Relaxed point defects in Sc2Zn3Ga3 (Pmmm)

Each is one defect in a periodic cell, named by the atoms that it adds and removes. Nearby atoms may have rearranged, and its site needn't be the most stable one. Unless it was free, the lattice is the bulk crystal's, which may come from another functional.

One interstitial H atom (Ga12HSc8Zn12), relaxed in r2SCAN with the lattice free:
33
Lattice="0 -8.1488 0 -0.0025 4.0744 -8.0187 8.0936 -8.1488 8.0212" pbc="T T T"
H 0.414 -2.037 -6.461
Sc 0.028 -4.005 -6.019
Sc 0.028 -0.068 -6.019
Ga 2.038 -4.062 -4.022
Ga 2.038 -0.011 -4.022
Ga 0.032 2.038 -4.046
Zn 6.057 -10.185 -1.984
Sc 4.068 -8.144 -2.045
Sc 0.017 -4.079 -2.033
Sc 4.068 -4.078 -2.045
Zn 2.042 -2.037 -1.952
Sc 0.017 0.006 -2.033
Zn 2.036 -6.111 -1.925
Zn 6.086 -6.111 -1.915
Ga 2.06 -8.179 -0.029
Ga 6.083 -8.153 -0.011
Zn 4.055 -6.111 -0.008
Ga 6.083 -4.069 -0.011
Ga 2.06 -4.043 -0.029
Zn 0.014 -2.037 0.005
Zn 4.056 -2.037 -0.019
Zn 6.11 -6.111 1.919
Zn 2.022 -2.037 1.935
Zn 5.987 -10.185 1.966
Sc 4.063 -8.149 2.013
Zn 2.19 -6.111 1.987
Sc 4.063 -4.073 2.013
Ga 6.097 -12.234 3.986
Ga 4.036 -10.185 4
Ga 6.097 -8.137 3.986
Ga 4.093 -6.111 4.013
Ga 8.057 -10.185 4.106
Zn 8.02 -14.26 7.866

One interstitial O atom (Ga24OSc16Zn24), relaxed in r2SCAN with the lattice free:
65
Lattice="8.0796 0 8.0154 0 8.1937 -8.0154 -16.1592 16.3874 -16.0308" pbc="T T T"
Ga -14.129 20.494 -20.034
Sc -12.106 20.499 -18.05
Zn -14.123 18.44 -17.96
Zn -10.092 22.554 -17.962
Zn -10.278 18.44 -17.948
Ga -14.129 16.382 -16.026
Zn -12.107 18.44 -15.999
Ga -10.103 20.515 -16.015
Zn -8.068 18.44 -15.843
Zn -10.12 18.44 -14.086
Sc -12.112 16.381 -13.998
Sc -8.068 16.392 -14.011
Sc -8.068 20.489 -14.011
Ga -10.1 12.309 -12.026
Ga -6.037 12.309 -12.026
Ga -12.108 14.344 -12.019
Ga -8.068 14.369 -12.024
Ga -10.087 16.387 -12.018
Ga -6.049 16.387 -12.018
Ga -8.068 18.44 -12.021
Sc -8.068 12.293 -10.034
Sc -4.03 12.306 -10.035
Sc -8.068 16.405 -10.03
Sc -4.027 16.382 -10.035
Zn -5.859 10.247 -9.933
Zn -2.014 10.247 -9.945
Zn -2.012 14.327 -9.947
Zn -6.045 14.36 -9.947
Ga -2.007 8.189 -8.011
Zn -4.03 10.247 -7.983
Zn 0.011 10.247 -7.994
Ga -6.033 12.321 -8
Ga -2.007 12.305 -8.011
Zn -4.029 14.344 -8.008
Zn -8.068 14.36 -8.005
Ga -2.024 16.366 -8
Zn -6.016 10.247 -6.071
Zn -2.035 10.247 -6.104
Zn -6.047 14.343 -6.071
Zn -2.01 14.345 -6.071
Sc -4.025 8.187 -5.983
Sc 0.011 8.182 -5.978
Sc -4.025 12.306 -5.983
Sc 0.011 12.311 -5.978
Ga 0.011 10.247 -4.2
Ga -2.008 4.106 -4.003
Ga -4.029 6.15 -4.004
Ga 0.011 6.125 -4.009
Ga -2.02 8.184 -4.011
Ga 2.043 8.184 -4.011
Ga -4.013 10.247 -4.025
Sc 0.011 4.089 -2.014
Sc 0.011 8.2 -2.018
Sc 4.049 8.188 -2.02
O 0.011 10.247 -2.025
Zn 2.035 6.133 -1.932
Ga 2.03 4.111 0.005
Zn 0.011 6.134 0.011
Zn 4.051 6.15 0.007
Ga 2.046 8.172 0.016
Zn 2.058 2.053 1.912
Zn 6.07 6.149 1.945
Zn 2.033 6.151 1.945
Sc 4.048 4.113 2.032
Ga 4.035 2.053 3.991

One interstitial C atom (CGa24Sc16Zn24), relaxed in r2SCAN with the lattice free:
65
Lattice="8.0802 0 8.0031 0 8.2134 -8.0031 -16.1604 16.4267 -16.0062" pbc="T T T"
Sc -12.109 20.527 -18.023
Zn -14.144 18.485 -17.937
Zn -10.152 18.485 -17.897
Zn -10.122 22.618 -17.94
Ga -14.126 16.432 -15.995
Zn -12.079 18.485 -16.001
Zn -8.069 18.485 -15.951
Ga -10.108 20.629 -15.986
Zn -8.069 22.619 -15.969
Zn -10.094 18.485 -14.108
Sc -12.107 16.421 -13.978
Sc -8.069 16.451 -13.989
Sc -8.069 20.518 -13.989
Ga -10.108 12.394 -12.017
Ga -6.029 12.394 -12.017
Ga -12.109 14.378 -12
Ga -8.069 14.419 -12.036
Ga -10.09 16.438 -12.003
Ga -6.048 16.438 -12.003
Ga -8.069 18.485 -11.984
Ga -6.048 20.531 -12.003
Sc -4.029 12.314 -10.02
Sc -8.069 12.401 -10.024
Sc -8.069 16.419 -10.015
Sc -4.029 16.442 -10.02
Zn -5.986 10.271 -9.894
Zn -1.993 10.271 -9.934
Zn -6.016 14.404 -9.937
Zn -2.042 14.352 -9.937
Ga -2.011 8.218 -7.992
Zn -4.059 10.271 -7.997
Ga -2.011 12.324 -7.992
Ga -6.03 12.415 -7.983
Zn 0.011 14.35 -7.966
Zn -4.029 14.378 -7.995
Ga -2.028 16.341 -7.983
Zn -6.044 10.271 -6.105
Zn -2.028 10.271 -6.064
Zn -6.049 14.384 -6.054
Zn -2.009 14.372 -6.054
Sc -4.03 8.208 -5.975
Sc 0.011 8.231 -5.965
Sc -4.03 12.335 -5.975
Sc 0.011 12.311 -5.965
Ga 0.011 10.271 -4.052
Ga 0.011 6.123 -4.033
Ga -4.029 6.165 -3.997
Ga -2.028 8.148 -4.014
Ga 2.051 8.148 -4.014
Ga -3.968 10.271 -3.999
Ga 3.99 10.271 -3.999
Sc 0.011 4.124 -2.012
Sc 0.011 8.142 -2.021
Sc 4.051 8.229 -2.016
C 0.011 10.271 -2.02
Zn 2.064 6.138 -1.934
Zn 0.011 2.058 0.005
Ga 2.034 4.111 0.012
Zn 4.051 6.165 0.008
Ga 2.05 8.127 0.02
Zn 2.051 2.058 1.939
Zn 2.031 6.159 1.95
Zn 6.071 6.17 1.95
Sc 4.053 4.121 2.028
Ga 6.071 4.104 4.003

One interstitial B atom (BGa24Sc16Zn24), relaxed in r2SCAN with the lattice free:
65
Lattice="8.0882 0.0001 8.0009 -0.0001 8.1507 -8.0009 -16.1766 16.3013 -16.0018" pbc="T T T"
Ga -12.186 22.432 -20.014
Zn -14.174 18.357 -17.963
Zn -10.17 18.357 -17.968
Sc -12.184 20.4 -18.029
Zn -10.175 22.429 -18.019
Ga -10.168 16.32 -16.014
Zn -12.163 18.357 -16.014
Zn -8.207 18.357 -16.014
Ga -10.168 20.394 -16.014
Zn -10.17 18.357 -14.06
Zn -10.175 14.285 -14.009
Sc -12.184 16.314 -13.998
Sc -8.147 16.311 -13.997
Sc -8.147 20.403 -13.997
Ga -6.072 16.326 -12.053
Ga -8.025 18.357 -12.063
Ga -6.072 20.388 -12.053
Ga -6.072 12.237 -11.973
Ga -10.158 12.299 -12.002
Ga -8.111 14.282 -12.013
Ga -4.097 14.282 -12.013
Ga -10.158 16.265 -12.025
Ga -4.12 18.357 -11.988
Sc -8.147 12.252 -10.029
Zn -6.068 14.231 -9.965
Zn -2.086 14.285 -10.018
Sc -8.1 16.303 -10.047
Sc -4.095 16.314 -10.028
Zn -6.142 10.206 -9.883
Sc -4.032 12.089 -9.904
Ga -6.128 8.202 -8.013
B -4.714 10.206 -8.013
Zn -2.598 10.206 -8.013
Ga -6.128 12.211 -8.013
Ga -1.956 12.636 -8.013
Zn -8.048 14.259 -8.013
Zn -4.112 14.267 -8.013
Ga -6.091 16.285 -8.013
Zn -6.068 6.181 -6.061
Sc -4.032 8.324 -6.121
Zn -6.142 10.206 -6.143
Sc -4.032 12.089 -6.121
Zn -6.068 14.231 -6.061
Zn -2.086 6.128 -6.008
Sc -0.011 8.153 -5.978
Sc -0.011 12.26 -5.978
Zn -1.926 10.206 -5.632
Ga -2.07 4.148 -4.024
Ga -0.023 6.131 -4.012
Ga -2.07 8.114 -4.001
Ga 2.017 8.175 -3.972
Ga 0.064 10.206 -3.963
Ga 3.968 10.206 -4.038
Sc -0.011 4.109 -2.046
Zn 2.02 6.181 -1.964
Sc -0.058 8.16 -2.028
Sc 4.056 8.324 -1.904
Zn 0.082 2.056 -0.012
Ga 1.998 4.128 -0.012
Zn 3.977 6.145 -0.012
Zn 0.04 6.153 -0.012
Ga 6.132 7.777 -0.012
Zn 2.002 2.056 1.937
Sc 3.993 4.099 2.004
Zn 6.162 2.056 5.608

One interstitial F atom (FGa24Sc16Zn24), relaxed in r2SCAN with the lattice free:
65
Lattice="8.1067 -0.0014 8.0192 0 8.2287 -8.0205 -16.2133 16.4575 -16.041" pbc="T T T"
Ga -14.18 20.991 -20.128
Sc -12.144 20.543 -18.2
Zn -14.18 18.505 -17.907
Zn -12.101 18.519 -16.156
Zn -8.5 18.544 -16.074
Ga -10.134 20.653 -16.15
Zn -10.213 18.535 -14.155
Sc -12.135 16.461 -14.144
Sc -8.049 16.528 -14.099
Sc -8.027 20.503 -14.113
Zn -6.073 18.538 -12.697
Ga -12.082 14.419 -12.136
Ga -8.159 14.392 -12.138
Ga -6.073 16.089 -12.079
Ga -10.159 16.406 -12.119
Ga -8.515 18.509 -12.089
Sc -8.083 16.456 -10.157
Sc -4.063 16.456 -10.157
Sc -8.086 12.313 -10.144
Sc -4.06 12.313 -10.144
Zn -10.171 14.439 -10.093
Zn -6.073 14.368 -10.069
Ga -1.999 16.399 -8.15
Zn -3.647 10.315 -8.054
Ga -2.013 12.424 -8.129
Ga -6.073 12.64 -8.135
Zn -8.159 14.398 -8.126
Zn -3.987 14.398 -8.126
Ga -6.073 16.446 -8.123
Zn -6.073 10.23 -7.251
Zn -6.073 14.423 -6.239
Zn -2.023 14.393 -6.161
Sc -0.011 8.232 -6.124
Sc -4.097 8.299 -6.079
Zn -1.933 10.306 -6.134
Sc -4.119 12.275 -6.093
Sc 0.026 12.362 -6.135
Ga 2.034 8.013 -4.311
Ga -0.023 10.321 -4.196
Ga -3.987 6.164 -4.118
Ga -0.065 6.19 -4.115
Ga -1.987 8.177 -4.099
Ga -3.632 10.28 -4.069
Ga 2.034 12.27 -4.114
Ga -1.994 12.399 -4.142
Sc -0.003 4.086 -2.159
Zn -1.975 6.21 -2.072
Sc 0.239 8.378 -2.12
Sc 3.828 8.378 -2.12
Zn -1.959 10.25 -2.055
Zn 6.027 10.25 -2.055
Zn 2.034 6.136 -2.029
F 2.034 9.518 -1.928
Zn -0.045 2.062 -0.115
Ga 2.034 4.144 -0.128
Zn -0.079 6.186 -0.139
Zn 4.146 6.186 -0.139
Ga 6.066 8.17 -0.13
Ga 2.034 7.704 0.084
Zn 2.034 2.049 1.821
Sc 4.041 4.133 1.886
Zn 6.09 6.164 1.86
Zn 2.034 6.07 2.007
Ga 4.09 2.092 3.825
Ga 6.061 4.17 3.879
